Relaxed surfaces of ZnBe2P3Na3 (P-62m)

Miller indices refer to the conventional cell with roughly a = 6.5 Å, c = 4.4 Å. A slab's termination, or an adsorbate's site, needn't be the most stable one. Unless it was free, the lattice is the bulk crystal's, which may come from another functional.

A (0001) slab (12 Be, 18 Na, 18 P and 6 Zn atoms), relaxed in r2SCAN:
54
Lattice="6.5307 0 0 0 11.3115 0 0 0 28.2741" pbc="T T F"
Na 2.324 3.766 7.817
Na 2.324 7.545 7.817
Na 2.28 0 7.884
P 0.956 5.656 9.403
P 1.132 1.979 9.526
Be 6.492 3.766 9.502
Be 6.492 7.545 9.502
P 1.132 9.332 9.526
Zn 6.451 0 9.581
Be 3.27 1.88 9.75
Zn 3.295 5.656 9.72
Be 3.27 9.431 9.75
P 4.406 3.652 9.771
P 4.406 7.659 9.771
P 4.202 0 9.901
Na 5.484 5.656 11.821
Na 5.418 1.908 11.922
Na 2.139 3.736 11.863
Na 2.139 7.575 11.863
Na 5.418 9.403 11.922
Na 2.157 0 11.958
P 0.947 5.656 13.987
P 1.135 1.993 14.066
Be 6.516 3.772 14.104
Zn 3.249 5.656 14.099
Be 6.516 7.539 14.104
P 1.135 9.318 14.066
Zn 6.514 0 14.175
Be 3.25 1.884 14.17
P 4.401 3.663 14.208
P 4.401 7.649 14.208
Be 3.25 9.428 14.17
P 4.213 0 14.287
Na 5.422 5.656 16.316
Na 5.405 1.919 16.411
Na 2.153 3.748 16.352
Na 2.153 7.564 16.352
Na 5.405 9.392 16.411
Na 2.218 0 16.453
P 0.937 5.656 18.374
P 1.141 2.004 18.503
Be 0.004 3.775 18.524
Be 0.004 7.536 18.524
P 1.141 9.308 18.503
Zn 0.03 0 18.554
P 4.398 3.677 18.748
Zn 3.185 5.656 18.693
P 4.398 7.635 18.748
Be 3.227 1.889 18.772
Be 3.227 9.422 18.772
P 4.221 0 18.871
Na 5.545 5.656 20.39
Na 5.59 1.889 20.457
Na 5.59 9.422 20.457

A (0001) slab (6 Be, 9 Na, 9 P and 3 Zn atoms), relaxed in r2SCAN with the first 9 atoms held:
27
Lattice="6.5307 0 0 -3.2653 5.6557 0 0 0 26.0317" pbc="T T F"
Na 2.205 0 11.895
Na -1.103 1.91 11.895
Na 2.163 3.746 11.895
Zn 0 0 14.137
P 4.229 0 14.137
Be 3.265 1.885 14.137
P 1.151 1.993 14.137
P -2.114 3.662 14.137
Be 0 3.77 14.137
Na 2.171 0 7.395
Na -1.086 1.881 7.395
Na 2.18 3.775 7.395
Zn 0 0 9.55
P 4.225 0 9.504
Be 3.265 1.885 9.546
P 1.153 1.997 9.504
P -2.113 3.659 9.504
Be 0 3.77 9.546
Na 2.18 0 16.509
Na -1.09 1.888 16.509
Na 2.175 3.768 16.509
P 4.234 0 18.57
P 1.148 1.989 18.57
P -2.117 3.667 18.57
Be 3.265 1.885 18.741
Be 0 3.77 18.741
Zn 0 0 18.793

A (10-11) slab (12 Be, 18 Na, 18 P and 6 Zn atoms), relaxed in r2SCAN:
54
Lattice="6.5307 0 0 0 14.436 0 0 0 25.362" pbc="T T F"
P 4.152 0.295 7.487
Zn 6.139 13.868 7.655
Na 5.044 2.922 7.809
Na 2.33 10.368 7.961
Be 3.419 13.042 8.471
P 4.382 5.856 8.7
P 1.281 12.835 8.674
Be 6.231 5.257 8.993
Na 2.195 1.363 9.223
Na 5.377 8.472 9.252
P 4.489 11.473 9.523
P 1.27 4.207 9.603
Be 0.073 11.367 9.602
Be 3.381 4.351 9.808
Na 5.403 0.002 10.388
Na 2.255 7.007 10.375
P 1.023 9.752 10.642
Zn 3.323 9.951 10.807
Zn 0.034 2.839 10.99
P 4.27 2.938 11.109
Na 2.235 12.918 11.427
Na 5.377 5.707 11.687
Be 0.05 8.449 12.016
Be 3.306 1.359 12.145
P 1.191 1.245 12.195
P 4.467 8.517 12.226
Na 5.506 11.372 12.523
Na 2.241 4.205 12.839
P 1.202 7.06 13.136
Be 0.041 14.219 13.217
P 4.456 14.333 13.167
Be 3.316 7.128 13.346
Na 2.112 9.871 13.675
Na 5.501 2.659 13.935
P 1.004 12.639 14.253
Zn 3.3 12.739 14.372
Zn 0.057 5.626 14.556
P 4.288 5.825 14.72
Na 2.138 1.139 14.974
Na 5.52 8.571 14.987
Be 0.115 11.226 15.554
P 1.224 4.104 15.839
Be 3.339 4.211 15.76
P 4.536 11.371 15.759
Na 2.112 7.105 16.11
Na 5.46 14.215 16.139
Be 2.966 10.32 16.369
P 4.547 2.743 16.688
P 1.117 9.721 16.663
Be 0.153 2.535 16.891
Na 5.596 5.209 17.401
Na 1.779 12.656 17.553
Zn 2.874 1.709 17.707
P 0.887 0.846 17.875

A (10-12) slab (10 Be, 15 Na, 15 P and 5 Zn atoms), relaxed in r2SCAN:
45
Lattice="6.5307 0 0 0 12.1681 0 0 0 24.6274" pbc="T T F"
P 1.051 2.162 7.537
Be 2.76 1.177 7.57
Na 2.245 8.169 7.604
Zn 0.091 0.087 7.95
P 4.289 0.015 8.2
Na 5.492 6.115 8.404
P 1.163 10.359 8.825
Be 3.294 10.453 8.782
Na 2.11 4.156 9.102
Be 0.024 8.699 9.423
P 4.433 8.722 9.417
Na 5.431 2.441 9.492
P 0.993 6.876 10.134
Zn 3.297 6.879 10.206
Na 2.201 0.805 10.251
Na 5.49 11.26 10.781
P 4.447 4.982 10.866
Be 0.036 5.134 10.954
Na 2.198 9.531 11.477
Be 3.292 3.395 11.674
P 1.181 3.571 11.773
Zn 0.025 1.653 12.314
P 4.265 1.653 12.314
Na 5.502 7.737 12.314
P 1.181 11.903 12.855
Be 3.292 12.079 12.954
Na 2.198 5.943 13.15
Be 0.036 10.34 13.673
Na 5.49 4.214 13.847
P 4.447 10.492 13.762
Na 2.201 2.501 14.377
Zn 3.297 8.595 14.421
P 0.993 8.598 14.493
Na 5.431 0.865 15.135
Be 0.024 6.775 15.204
P 4.433 6.752 15.21
Na 2.11 11.317 15.526
Be 3.294 5.021 15.846
P 1.163 5.115 15.802
Na 5.492 9.359 16.223
P 4.289 3.291 16.427
Zn 0.091 3.219 16.677
Na 2.245 7.305 17.023
P 1.051 1.143 17.09
Be 2.76 2.129 17.058

A (30-32) slab (16 Be, 24 Na, 24 P and 8 Zn atoms), relaxed in r2SCAN:
72
Lattice="6.5307 0 0 0 17.5773 0 0 0 25.0868" pbc="T T F"
Na 1.711 9.98 7.195
P 1.124 1.389 7.323
Na 1.882 4.091 7.295
P 0.918 7.244 7.357
Na 2.048 15.673 7.399
P 1.137 12.996 7.537
Zn 2.983 6.76 7.84
Be 2.893 0.769 7.881
Be 2.986 12.486 7.954
Na 5.524 2.889 8.822
Be 0.157 5.939 8.832
P 4.56 11.641 8.816
Zn 0.127 0.002 8.856
P 4.57 5.678 8.932
Be 0.143 11.763 8.926
Na 5.55 14.563 8.949
P 4.325 17.356 8.878
Na 5.531 8.761 8.97
Be 3.349 4.624 10.316
P 1.236 4.776 10.253
Na 2.223 1.739 10.432
Zn 3.315 10.496 10.379
P 1.023 10.564 10.428
Be 3.314 16.288 10.401
Na 2.14 7.648 10.484
Na 2.151 13.482 10.487
P 1.196 16.312 10.489
P 4.302 3.374 11.742
Zn 0.072 3.454 11.744
Na 5.487 0.468 11.813
Na 5.483 6.363 11.764
Be 0.053 9.312 11.831
P 4.475 15.152 11.759
P 4.472 9.167 11.865
Na 5.527 12.223 11.87
Be 0.059 15.156 11.851
Be 3.324 2.214 13.236
Na 2.262 5.147 13.217
P 1.207 8.204 13.222
P 1.21 2.218 13.328
Be 3.318 8.058 13.256
Na 2.217 11.008 13.323
Zn 3.337 13.917 13.343
P 1.037 13.996 13.345
Na 2.221 16.902 13.274
P 4.461 1.059 14.598
Na 5.416 3.888 14.599
Na 5.405 9.722 14.603
Be 0.048 1.082 14.686
P 4.288 6.807 14.659
Zn 0.05 6.874 14.708
Na 5.488 15.631 14.655
P 4.502 12.594 14.834
Be 0.084 12.746 14.771
Na 2.285 2.807 16.138
Na 2.266 8.609 16.117
P 1.059 0.015 16.209
Be 3.408 5.608 16.161
P 1.304 11.692 16.154
Zn 3.392 17.369 16.231
P 1.295 5.729 16.27
Be 3.423 11.432 16.254
Na 2.258 14.481 16.265
Be 6.252 4.884 17.133
Zn 6.248 10.61 17.247
Be 6.158 16.601 17.205
P 4.403 4.375 17.55
Na 5.314 1.697 17.688
P 4.183 10.126 17.729
Na 5.147 13.28 17.792
P 4.389 15.981 17.764
Na 4.976 7.39 17.892
